Relaxed structures from a DFT study of ZrCl4 adsorbed on bare GaAs(110)

They can include metastable forms and reference structures, such as a clean host or a free molecule. Learned potentials proposed many of the starting structures, and made any amorphous part.

A slab (As30Cl4Ga30Zr), relaxed in r2SCAN+rVV10 with the first 24 atoms held:
65
Lattice="11.9803 0 0 0 11.2952 0 0 0 29" pbc="T T F"
As 1.997 1.584 5
As 5.99 1.583 5.001
As 9.984 1.584 5
As 1.997 7.231 5
As 5.99 7.231 5
As 9.984 7.231 5
Ga 0 0.397 5.671
Ga 3.993 0.396 5.671
Ga 7.987 0.396 5.671
Ga 0 6.044 5.671
Ga 3.993 6.044 5.671
Ga 7.987 6.044 5.671
Ga 1.996 2.787 7.159
Ga 5.99 2.787 7.159
Ga 9.984 2.787 7.159
As 0 4.211 7.239
As 3.993 4.21 7.239
As 7.987 4.21 7.239
Ga 1.997 8.434 7.158
Ga 5.99 8.434 7.159
Ga 9.984 8.434 7.158
As 0 9.858 7.238
As 3.994 9.858 7.238
As 7.987 9.858 7.238
Ga 3.989 0.002 9.235
As 1.989 1.423 9.227
As 5.991 1.43 9.224
As 9.991 1.42 9.228
Ga 0 5.636 9.242
Ga 3.971 5.654 9.223
Ga 8.01 5.653 9.223
As 1.987 7.09 9.238
As 5.991 7.062 9.219
As 9.993 7.09 9.235
Ga 0.001 11.275 9.244
Ga 7.99 11.292 9.244
As 0.001 4.18 11.221
As 3.976 4.168 11.174
As 8.005 4.166 11.173
Ga 5.987 8.548 11.175
As 3.981 9.913 11.246
Ga 1.986 2.727 11.327
Ga 9.997 2.729 11.325
Ga 5.991 2.76 11.306
Ga 9.973 8.45 11.305
Ga 2.009 8.453 11.307
As 0 9.866 11.264
As 7.998 9.909 11.265
Ga 3.808 5.936 12.763
Ga 8.164 5.934 12.764
Ga -0.001 6.014 12.774
Ga 0.004 0.408 12.856
Ga 4.05 0.294 13.033
Ga 7.935 0.318 13.03
As 5.987 7.006 13.166
As 2.013 1.577 13.49
As 9.977 1.582 13.492
As 5.987 1.686 13.456
As 1.958 7.246 13.492
As 10.02 7.244 13.487
Cl 4.237 10.054 14.947
Cl 7.716 10.153 15.076
Zr 6.039 8.332 15.464
Cl 7.771 7.123 16.504
Cl 4.364 7.313 16.759

A slab (As30Cl4Ga30Zr), relaxed in r2SCAN+rVV10 with the first 24 atoms held:
65
Lattice="11.9803 0 0 0 11.2952 0 0 0 29" pbc="T T F"
As 1.997 1.584 5
As 5.99 1.583 5.001
As 9.984 1.584 5
As 1.997 7.231 5
As 5.99 7.231 5
As 9.984 7.231 5
Ga 0 0.397 5.671
Ga 3.993 0.396 5.671
Ga 7.987 0.396 5.671
Ga 0 6.044 5.671
Ga 3.993 6.044 5.671
Ga 7.987 6.044 5.671
Ga 1.996 2.787 7.159
Ga 5.99 2.787 7.159
Ga 9.984 2.787 7.159
As 0 4.211 7.239
As 3.993 4.21 7.239
As 7.987 4.21 7.239
Ga 1.997 8.434 7.158
Ga 5.99 8.434 7.159
Ga 9.984 8.434 7.158
As 0 9.858 7.238
As 3.994 9.858 7.238
As 7.987 9.858 7.238
As 1.996 1.42 9.224
As 5.993 1.43 9.234
As 9.981 1.43 9.234
Ga 7.987 5.642 9.241
Ga 3.994 5.653 9.225
Ga 11.979 5.654 9.225
As 1.997 7.087 9.238
As 5.989 7.079 9.23
As 9.984 7.08 9.23
Ga 4 11.289 9.236
Ga 7.987 11.288 9.231
Ga 11.974 11.288 9.236
Ga 1.996 2.853 11.226
As 4.007 4.235 11.21
As 7.987 4.213 11.246
As 11.967 4.235 11.21
As 0.009 9.85 11.232
As 3.985 9.849 11.231
As 7.987 9.818 11.198
Ga 5.986 2.79 11.302
Ga 9.987 2.79 11.301
Ga 1.997 8.402 11.343
Ga 5.982 8.409 11.319
Ga 9.992 8.41 11.319
Ga 7.987 0.339 12.754
Ga 4.069 0.375 12.803
Ga 11.904 0.375 12.803
Ga 7.987 6.053 12.822
Ga 0.005 5.958 12.919
Ga 3.987 5.958 12.92
As 1.997 1.55 13.341
As 6.038 1.569 13.467
As 9.935 1.57 13.467
As 1.996 7.224 13.486
As 5.985 7.23 13.475
As 9.988 7.231 13.476
Cl 4.075 4.158 14.918
Cl 11.897 4.156 14.918
Zr 1.996 3.277 15.75
Cl 1.994 1.226 16.863
Cl 1.996 4.66 17.642
